Relaxed structures: WSe2 on MoO3

In the stack, the two sheets are strained by up to about 3% to share a cell.

The stack (Mo16O48Se24W12), relaxed in r2SCAN+rVV10:
100
Lattice="8.6535 0 0 -2.3902 13.119 0 0 0 26.6322" pbc="T T F"
O 0.517 0.761 6.992
O 5.627 2.401 6.994
O 2.083 4.042 6.993
O 7.193 5.678 6.994
O 3.649 7.321 6.993
O 0.106 8.961 6.994
O 5.215 10.601 6.994
O 1.671 12.238 6.994
Mo 0.65 0.698 8.658
Mo 5.76 2.339 8.658
Mo 2.217 3.979 8.658
Mo 7.326 5.618 8.659
Mo 3.782 7.258 8.658
Mo 0.238 8.897 8.659
Mo 5.348 10.537 8.659
Mo 1.803 12.176 8.659
O 7.343 1.605 8.887
O 3.798 3.245 8.887
O 0.254 4.886 8.888
O 5.364 6.526 8.886
O 1.821 8.165 8.887
O -1.724 9.805 8.888
O 3.386 11.445 8.888
O -0.158 13.085 8.886
O 4.711 0.824 9.229
O 1.166 2.465 9.228
O 6.276 4.104 9.227
O 2.733 5.745 9.227
O -0.811 7.384 9.228
O 4.298 9.024 9.228
O 0.754 10.663 9.227
O 5.864 12.303 9.228
O 0.394 0.817 11.057
O 5.505 2.459 11.057
O 1.961 4.099 11.056
O 7.069 5.737 11.057
O 3.526 7.377 11.059
O -0.017 9.017 11.062
O 5.092 10.656 11.06
O 1.547 12.295 11.058
O 6.422 0.033 11.4
O 2.876 1.673 11.399
O 7.983 3.315 11.398
O 4.44 4.954 11.399
O 0.898 6.593 11.401
O 6.009 8.234 11.401
O 2.465 9.875 11.401
O -1.078 11.513 11.4
Mo 4.462 0.941 11.608
Mo 0.916 2.583 11.608
Mo 6.026 4.222 11.618
Mo 2.484 5.86 11.622
Mo -1.06 7.499 11.62
Mo 4.048 9.139 11.619
Mo 0.505 10.778 11.622
Mo 5.617 12.418 11.616
O 4.613 0.879 13.278
O 1.058 2.532 13.279
O 6.156 4.17 13.291
O 2.614 5.796 13.295
O -0.931 7.427 13.292
O 4.172 9.069 13.292
O 0.633 10.715 13.295
O 5.759 12.352 13.288
Se 4.015 0.899 16.31
Se 0.937 1.981 16.31
Se 6.509 3.074 16.298
Se 3.425 4.172 16.288
Se 0.34 5.267 16.286
Se 5.91 6.363 16.288
Se 2.827 7.461 16.29
Se -0.254 8.555 16.295
Se 5.319 9.648 16.295
Se 2.234 10.74 16.292
Se -0.856 11.831 16.293
Se 4.709 12.927 16.301
W 0.312 0.169 17.972
W 5.881 1.268 17.974
W 2.798 2.362 17.972
W -0.285 3.452 17.967
W 5.286 4.545 17.96
W 2.203 5.64 17.957
W -0.88 6.734 17.958
W 4.689 7.829 17.961
W 1.607 8.922 17.963
W -1.477 10.014 17.966
W 4.092 11.107 17.967
W 1.006 12.198 17.968
Se 4.019 0.897 19.639
Se 0.936 1.99 19.638
Se 6.508 3.086 19.636
Se 3.425 4.182 19.631
Se 0.342 5.271 19.628
Se 5.911 6.363 19.627
Se 2.827 7.456 19.628
Se -0.256 8.548 19.631
Se 5.314 9.642 19.634
Se 2.23 10.736 19.634
Se -0.854 11.826 19.636
Se 4.713 12.921 19.638
